Relaxed point defects in SbYSi2Te6As8 (P3)

Each is one defect in a periodic cell, named by the atoms that it adds and removes. Nearby atoms may have rearranged, and its site needn't be the most stable one. Unless it was free, the lattice is the bulk crystal's, which may come from another functional.

One interstitial H atom (As24HSb3Si6Te18Y3, charge +1), relaxed in r2SCAN+rVV10:
55
Lattice="10.7674 6.2165 0 0 12.4331 0 0 0 12.5018" pbc="T T T"
Y 3.565 2.098 0.085
Y 7.142 8.299 0.102
Y 10.749 14.534 0.076
Si 0.019 0.032 1.173
Si 3.598 6.234 1.157
Si 7.178 12.473 1.175
Te 2.457 8.329 1.94
Te 6.029 14.569 1.94
Te 2.344 4.217 1.985
Te 5.997 6.139 1.957
Te 9.633 8.341 1.952
Te 5.943 10.442 1.996
Te 2.42 12.379 1.956
Te 9.565 12.432 1.995
Te 9.534 16.658 1.973
H 9.084 13.392 4.459
As 3.712 4.108 5.443
As 5.43 7.269 5.43
As 3.671 10.308 5.418
As 5.403 13.352 5.442
As 1.832 13.479 5.448
As 7.253 16.536 5.41
As 0.08 4.082 5.485
As 1.836 7.145 5.495
As 9.015 7.141 5.458
As 0.128 10.312 5.475
As 7.321 10.325 5.481
As 9.04 13.445 6.003
As 0.007 1.995 6.848
As 5.487 5.195 6.802
As 7.24 8.234 6.832
As 3.62 8.255 6.827
As 5.464 11.293 6.841
As 1.916 11.403 6.815
As 3.648 14.474 6.829
As 9.051 17.507 6.842
As 1.908 5.068 6.868
As 7.027 14.544 6.881
As 0.222 8.327 6.978
As 9.089 11.213 6.99
Te 4.847 8.22 10.535
Te 8.441 14.425 10.521
Te 1.229 2.045 10.557
Te 4.722 4.091 10.55
Te 1.209 6.29 10.577
Te 8.381 6.304 10.569
Te 1.135 10.337 10.559
Te 8.285 10.297 10.591
Te 4.796 12.511 10.579
Si 3.593 6.201 11.353
Si 10.756 6.218 11.369
Si 7.177 12.424 11.37
Sb 0.02 4.131 12.446
Sb 7.189 4.153 12.418
Sb 3.613 10.362 12.436

One interstitial H atom (As24HSb3Si6Te18Y3, charge -1), loosely relaxed in r2SCAN+rVV10:
55
Lattice="10.7674 6.2165 0 0 12.4331 0 0 0 12.5018" pbc="T T T"
Y 3.52 2.072 0.124
Y 7.139 8.234 0.091
Y 10.758 14.56 0.066
Si 0.001 0.002 1.118
Si 3.582 6.204 1.189
Si 7.188 12.446 1.788
Te 9.627 8.308 1.927
Te 9.784 12.415 1.948
Te 2.348 4.188 2.02
Te 5.966 6.167 1.997
Te 2.416 8.283 1.954
Te 5.835 10.225 1.991
Te 2.385 12.333 1.963
Te 5.94 14.71 1.959
Te 9.507 16.649 1.97
H 7.188 12.415 3.29
As 0.022 4.136 5.424
As 7.188 4.168 5.437
As 3.582 10.356 5.427
As 7.249 10.363 5.401
As 5.347 13.447 5.412
As 8.974 13.541 5.396
As 1.782 1.112 5.478
As 3.67 4.169 5.495
As 1.778 7.212 5.483
As 8.949 7.215 5.485
As 5.369 7.318 5.5
As 0.08 10.385 5.47
As 1.81 5.132 6.844
As 10.713 8.31 6.845
As 5.421 11.363 6.769
As 1.849 11.462 6.84
As 9.007 11.465 6.769
As 7.135 14.502 6.776
As 10.757 14.523 6.837
As 9.005 17.566 6.841
As 3.614 2.086 6.853
As 5.444 5.241 6.866
As 3.531 8.313 6.854
As 7.191 8.337 6.855
Te 1.245 2.002 10.533
Te 8.387 6.274 10.536
Te 4.834 8.176 10.539
Te 1.128 10.301 10.499
Te 4.68 4.05 10.573
Te 1.198 6.284 10.578
Te 8.339 14.35 10.719
Te 8.251 10.38 10.762
Te 4.871 12.476 10.773
Si 10.765 18.618 11.309
Si 3.57 6.169 11.381
Si 7.158 12.406 11.875
Sb 3.631 10.312 12.472
Sb 10.762 10.382 12.466
Sb 7.148 16.546 12.453
